Relaxed crystal structures

NaTl3Be2F8 (P-3m1), relaxed in r2SCAN+rVV10:
{"group": "P-3m1", "cell": {"a": 5.675, "c": 7.396}, "sites": [["Na", "1a", 0, 0, 0], ["Tl", "1b", 0, 0, 0.5], ["Tl", "2d", "1/3", "2/3", 0.1829], ["Be", "2d", "1/3", "2/3", 0.7367], ["F", "2d", "1/3", "2/3", 0.5309], ["F", "6i", 0.1841, 0.8159, 0.8117]]}

NaBe2F5 (Cm), relaxed in r2SCAN+rVV10:
{"group": "Cm", "cell": {"a": 4.758, "b": 7.894, "c": 4.696, "beta": 85.16}, "sites": [["Na", "2a", 0, 0, 0.39], ["Be", "4b", 0.0921, 0.3304, -0.1121], ["F", "2a", 0.4575, 0, 0.0114], ["F", "4b", 0.8914, 0.1856, 0.0135], ["F", "4b", 0.1322, 0.3267, 0.5733]]}

NaBe2F5 (Cm), relaxed in r2SCAN+rVV10:
{"group": "Cm", "cell": {"a": 4.747, "b": 8.08, "c": 4.822, "beta": 100.82}, "sites": [["Na", "2a", 0, 0, 0], ["Be", "4b", 0.094, 0.3315, 0.4668], ["F", "2a", 0.6877, 0, 0.3429], ["F", "4b", 0.1601, 0.3296, 0.7767], ["F", "4b", 0.264, 0.1903, 0.3391]]}

NaF2 (I4/mmm), relaxed in r2SCAN+rVV10:
{"group": "I4/mmm", "cell": {"a": 3.155, "c": 15.628}, "sites": [["Na", "4e", 0, 0, 0.3335], ["F", "4e", 0, 0, 0.1846], ["F", "4e", 0, 0, 0.0495]]}

NaF2 (Immm), relaxed in r2SCAN+rVV10:
{"group": "Immm", "cell": {"a": 3.123, "b": 3.203, "c": 16.283}, "sites": [["Na", "4i", 0, 0, 0.3221], ["F", "4i", 0, 0, 0.1808], ["F", "4j", 0.5, 0, 0.0439]]}

NaF2 (C2/m), relaxed in r2SCAN+rVV10:
{"group": "I2/m", "cell": {"a": 3.223, "b": 3.154, "c": 14.957, "beta": 97.76}, "sites": [["Na", "4i", 0.0492, 0, 0.3362], ["F", "4i", -0.0347, 0, 0.18], ["F", "4i", 0.6306, 0, 0.0477]]}

NaF2 (P21/m), relaxed in r2SCAN+rVV10:
{"group": "P2_1/m", "cell": {"a": 3.224, "b": 3.185, "c": 15.084, "beta": 92.41}, "sites": [["Na", "2e", 0.2648, 0.25, 0.0751], ["Na", "2e", 0.7936, 0.75, 0.2326], ["F", "2e", 0.7651, 0.75, 0.0771], ["F", "2e", 0.2888, 0.25, 0.2248], ["F", "2e", 0.5858, 0.25, 0.358], ["F", "2e", 0.7999, 0.25, 0.4442]]}

NaLi2F6 (C2/m), relaxed in r2SCAN+rVV10:
{"group": "I2/m", "cell": {"a": 3.013, "b": 3.005, "c": 43.738, "beta": 93.49}, "sites": [["Na", "4i", 0.3993, 0, 0.1328], ["Li", "4i", 0.9416, 0.5, 0.1844], ["Li", "4i", 0.4805, 0, 0.2281], ["F", "4i", 0.9387, 0, 0.0152], ["F", "4i", 0.475, 0.5, 0.0582], ["F", "4i", 0.6577, 0.5, 0.0896], ["F", "4i", 0.9055, 0.5, 0.1378], ["F", "4i", 0.4424, 0, 0.1844], ["F", "4i", 0.9808, 0.5, 0.2281]]}

NaF2 (C2/m), relaxed in r2SCAN+rVV10:
{"group": "I2/m", "cell": {"a": 3.229, "b": 3.195, "c": 45.123, "beta": 90.89}, "sites": [["Na", "4i", 0.4742, 0, 0.1216], ["Na", "4i", 0.9834, 0.5, 0.1741], ["Na", "4i", 0.4944, 0, 0.2245], ["F", "4i", 0.0997, 0, 0.0139], ["F", "4i", 0.4934, 0.5, 0.0509], ["F", "4i", 0.6966, 0.5, 0.0797], ["F", "4i", 0.978, 0.5, 0.1242], ["F", "4i", 0.4834, 0, 0.1735], ["F", "4i", 0.9944, 0.5, 0.2247]]}

NaF2 (P-1), relaxed in r2SCAN+rVV10:
{"group": "P-1", "cell": {"a": 3.212, "b": 3.213, "c": 22.245, "alpha": 89.69, "beta": 89.05, "gamma": 89.77}, "sites": [["Na", "2i", 0.279, 0.2594, 0.2402], ["Na", "2i", 0.7676, 0.7557, 0.3459], ["Na", "2i", 0.2559, 0.252, 0.4484], ["F", "2i", 0.0981, -0.0993, 0.0241], ["F", "2i", 0.4753, 0.4015, 0.0963], ["F", "2i", 0.6177, 0.5648, 0.1526], ["F", "2i", 0.784, 0.7645, 0.2443], ["F", "2i", 0.2678, 0.2559, 0.345], ["F", "2i", 0.7558, 0.752, 0.4486]]}
